Relaxed structures from a DFT study of Ta((CH3)3CN)(N(CH3)2)3 adsorbed on Al-terminated Al3Ta(110)

They can include metastable forms and reference structures, such as a clean host or a free molecule. Learned potentials proposed many of the starting structures, and made any amorphous part.

A slab (Al88C10H27N4Ta25), relaxed in rev-vdW-DF2 with the first 64 atoms held:
154
Lattice="13.8361 0 0 -3.2695 13.4442 0 0 0 27.5" pbc="T T F"
Al 2.39 0.84 6
Al 9.308 0.84 6
Al 0.252 2.521 6
Al 7.17 2.521 6
Al 5.032 4.201 6
Al 11.95 4.201 6
Al 2.893 5.882 6
Al 9.811 5.882 6
Al 0.755 7.562 6
Al 7.673 7.562 6
Al -1.383 9.243 6
Al 5.535 9.243 6
Al 3.397 10.923 6
Al 10.315 10.923 6
Al 1.259 12.604 6
Al 8.177 12.604 6
Al 0 0 7.36
Ta 6.918 0 7.36
Al 4.78 1.681 7.36
Ta 11.698 1.681 7.36
Ta 2.642 3.361 7.36
Al 9.56 3.361 7.36
Al 0.503 5.042 7.36
Ta 7.421 5.042 7.36
Ta -1.635 6.722 7.36
Al 5.283 6.722 7.36
Ta 3.145 8.403 7.36
Al 10.063 8.403 7.36
Al 1.007 10.083 7.36
Ta 7.925 10.083 7.36
Ta -1.131 11.764 7.36
Al 5.787 11.764 7.36
Al 2.39 0.84 8.72
Al 9.308 0.84 8.72
Al 0.252 2.521 8.72
Al 7.17 2.521 8.72
Al 5.032 4.201 8.72
Al 11.95 4.201 8.72
Al 2.893 5.882 8.72
Al 9.811 5.882 8.72
Al 0.755 7.562 8.72
Al 7.673 7.562 8.72
Al -1.383 9.243 8.72
Al 5.535 9.243 8.72
Al 3.397 10.923 8.72
Al 10.315 10.923 8.72
Al 1.259 12.604 8.72
Al 8.177 12.604 8.72
Ta 0 0 10.079
Al 6.918 0 10.079
Ta 4.78 1.681 10.079
Al 11.698 1.681 10.079
Al 2.642 3.361 10.079
Ta 9.56 3.361 10.079
Ta 0.503 5.042 10.079
Al 7.421 5.042 10.079
Al -1.635 6.722 10.079
Ta 5.283 6.722 10.079
Al 3.145 8.403 10.079
Ta 10.063 8.403 10.079
Ta 1.007 10.083 10.079
Al 7.925 10.083 10.079
Al -1.131 11.764 10.079
Ta 5.787 11.764 10.079
Al 2.393 0.848 11.433
Al 9.313 0.843 11.414
Al 7.17 2.517 11.395
Al 5.023 4.189 11.391
Al 11.953 4.198 11.369
Al 9.809 5.883 11.406
Al 0.757 7.559 11.38
Al 7.67 7.565 11.416
Al -1.382 9.246 11.408
Al 5.533 9.238 11.417
Al 3.395 10.919 11.413
Al 10.315 10.934 11.415
Al 1.258 12.602 11.375
Al 8.185 12.61 11.417
Al 0.258 2.53 11.467
Al 2.886 5.871 11.454
Ta 11.71 1.71 12.795
Ta 7.411 5.039 12.786
Ta 12.189 6.736 12.77
Ta 3.126 8.382 12.792
Ta 7.925 10.09 12.79
Ta -1.114 11.774 12.775
Ta 3.665 13.432 12.778
Ta 2.648 3.33 12.92
Al 0.045 0.069 13.05
Al 4.798 1.634 12.968
Al 9.553 3.365 12.992
Al 0.496 5.052 12.964
Al 5.25 6.7 13.038
Al 10.059 8.418 13.003
Al 1.004 10.072 12.974
Al 5.794 11.761 13.012
Al 7.207 2.498 14.008
Al 5.067 4.178 13.988
Al 11.894 4.254 13.957
Al 9.789 5.905 14.038
Al 0.719 7.602 13.977
Al -1.396 9.269 14.045
Al 3.413 10.889 14.048
Al 10.323 10.945 14.047
Al 1.307 12.534 13.969
Al 8.19 12.615 14.048
Al 9.335 0.842 14.051
Al 7.661 7.568 14.052
Al 5.531 9.23 14.056
Al 2.449 0.781 14.155
Al 2.843 5.862 14.213
Al 0.172 2.627 14.278
Ta 2.481 3.248 15.875
N 2.594 0.958 16.107
H 0.537 0.446 16.227
H 4.722 0.809 16.194
H 12.167 1.56 16.231
H 5.783 2.596 16.198
N 0.585 3.102 16.205
N 2.63 5.565 16.168
H 0.549 5.936 16.197
H 11.667 4.058 16.278
H 4.745 5.683 16.47
H 3.881 7.241 16.573
H 1.555 7.348 16.647
H -1.615 12.569 16.623
H 0.573 12.757 16.612
C 1.483 0.213 16.725
C 3.828 0.419 16.695
C 1.455 6.246 16.73
C 3.82 6.163 16.817
H -0.99 5.219 16.951
C 12.367 4.249 17.112
C 5.46 2.975 17.18
N 4.04 3.258 17.198
C 12.505 1.801 17.251
C -0.471 3.084 17.269
H 6.055 3.888 17.392
H 13.029 0.935 17.67
H 1.395 0.45 17.801
H 3.891 0.668 17.77
H 1.333 6.013 17.805
H 11.606 1.97 17.864
H 5.739 2.218 17.941
H 3.762 6.072 17.914
H 11.74 4.319 18.015
C 3.641 3.574 18.563
H 2.638 4.019 18.599
C 0.172 3.203 18.658
H 0.937 2.428 18.806
H 0.63 4.192 18.802
H 4.342 4.292 19.029
H 3.629 2.668 19.204
H -0.596 3.078 19.437

A slab (Al88C10H27N4Ta25), relaxed in rev-vdW-DF2 with the first 64 atoms held:
154
Lattice="13.8361 0 0 -3.2695 13.4442 0 0 0 27.5" pbc="T T F"
Al 2.39 0.84 6
Al 9.308 0.84 6
Al 0.252 2.521 6
Al 7.17 2.521 6
Al 5.032 4.201 6
Al 11.95 4.201 6
Al 2.893 5.882 6
Al 9.811 5.882 6
Al 0.755 7.562 6
Al 7.673 7.562 6
Al -1.383 9.243 6
Al 5.535 9.243 6
Al 3.397 10.923 6
Al 10.315 10.923 6
Al 1.259 12.604 6
Al 8.177 12.604 6
Al 0 0 7.36
Ta 6.918 0 7.36
Al 4.78 1.681 7.36
Ta 11.698 1.681 7.36
Ta 2.642 3.361 7.36
Al 9.56 3.361 7.36
Al 0.503 5.042 7.36
Ta 7.421 5.042 7.36
Ta -1.635 6.722 7.36
Al 5.283 6.722 7.36
Ta 3.145 8.403 7.36
Al 10.063 8.403 7.36
Al 1.007 10.083 7.36
Ta 7.925 10.083 7.36
Ta -1.131 11.764 7.36
Al 5.787 11.764 7.36
Al 2.39 0.84 8.72
Al 9.308 0.84 8.72
Al 0.252 2.521 8.72
Al 7.17 2.521 8.72
Al 5.032 4.201 8.72
Al 11.95 4.201 8.72
Al 2.893 5.882 8.72
Al 9.811 5.882 8.72
Al 0.755 7.562 8.72
Al 7.673 7.562 8.72
Al -1.383 9.243 8.72
Al 5.535 9.243 8.72
Al 3.397 10.923 8.72
Al 10.315 10.923 8.72
Al 1.259 12.604 8.72
Al 8.177 12.604 8.72
Ta 0 0 10.079
Al 6.918 0 10.079
Ta 4.78 1.681 10.079
Al 11.698 1.681 10.079
Al 2.642 3.361 10.079
Ta 9.56 3.361 10.079
Ta 0.503 5.042 10.079
Al 7.421 5.042 10.079
Al -1.635 6.722 10.079
Ta 5.283 6.722 10.079
Al 3.145 8.403 10.079
Ta 10.063 8.403 10.079
Ta 1.007 10.083 10.079
Al 7.925 10.083 10.079
Al -1.131 11.764 10.079
Ta 5.787 11.764 10.079
Al 2.388 0.841 11.392
Al 9.315 0.845 11.389
Al 7.171 2.522 11.415
Al 5.032 4.201 11.41
Al 11.947 4.193 11.377
Al 2.893 5.882 11.414
Al 9.81 5.88 11.405
Al 0.757 7.564 11.414
Al 7.674 7.561 11.41
Al -1.384 9.242 11.41
Al 5.534 9.243 11.412
Al 3.395 10.922 11.414
Al 10.314 10.925 11.387
Al 1.259 12.605 11.411
Al 0.245 2.509 11.461
Al 8.186 12.613 11.456
Ta 6.921 0.004 12.786
Ta 2.646 3.355 12.774
Ta 7.415 5.047 12.785
Ta 12.196 6.716 12.782
Ta 3.145 8.403 12.799
Ta 7.933 10.078 12.767
Ta -1.127 11.761 12.784
Ta 11.7 1.677 12.894
Al 4.792 1.686 12.989
Al 9.539 3.376 12.966
Al 0.495 5.029 12.987
Al 5.28 6.724 13.006
Al 10.062 8.391 12.984
Al 1.008 10.081 13.006
Al 5.796 11.776 12.985
Al -3.268 13.443 13.093
Al 2.426 0.844 13.994
Al 9.292 0.891 13.995
Al 5.018 4.2 14.047
Al 11.9 4.207 13.968
Al 9.793 5.9 14.034
Al 7.671 7.576 14.046
Al -1.379 9.231 14.048
Al 5.544 9.252 14.048
Al 10.325 10.883 13.985
Al 1.268 12.603 14.049
Al 7.153 2.534 14.055
Al 2.886 5.872 14.051
Al 0.752 7.558 14.053
Al 3.4 10.926 14.053
Al 0.306 2.581 14.222
Al 8.134 12.52 14.205
N 0.154 2.742 16.193
H 9.337 3.698 16.188
N 7.966 12.572 16.176
H 9.303 0.043 16.268
Ta 12.344 1.134 16.296
H 12.557 4.331 16.27
H 6.02 11.7 16.335
H -2.354 12.793 16.263
H 0.428 4.859 16.362
H 1.905 1.565 16.521
H 9.597 11.225 16.48
H 7.99 10.491 16.617
H 2.143 3.31 16.694
C -0.285 4.069 16.666
C 6.571 12.607 16.653
C 8.573 11.404 16.839
C 1.431 2.486 16.886
H 10.569 4.728 16.975
C 9.734 4.036 17.157
N 11.148 2.039 17.252
H 8.415 1.673 17.432
C -2.493 12.869 17.357
N 13.474 0.263 17.702
H 8.939 4.592 17.68
H -2.616 11.841 17.749
H -0.369 4.072 17.767
H 6.545 12.668 17.755
H -1.553 13.266 17.787
H 8.609 11.553 17.932
H 1.271 2.392 17.974
C 10.186 2.829 17.997
C 8.946 1.986 18.343
H 9.226 1.091 18.916
H 8.252 2.585 18.952
C 13.309 0.336 19.143
H 11.744 3.897 19.1
C 10.828 3.327 19.305
H 12.433 0.94 19.398
H 0.365 0.783 19.625
H 9.914 12.769 19.58
H 10.125 3.983 19.841
H 11.079 2.486 19.966
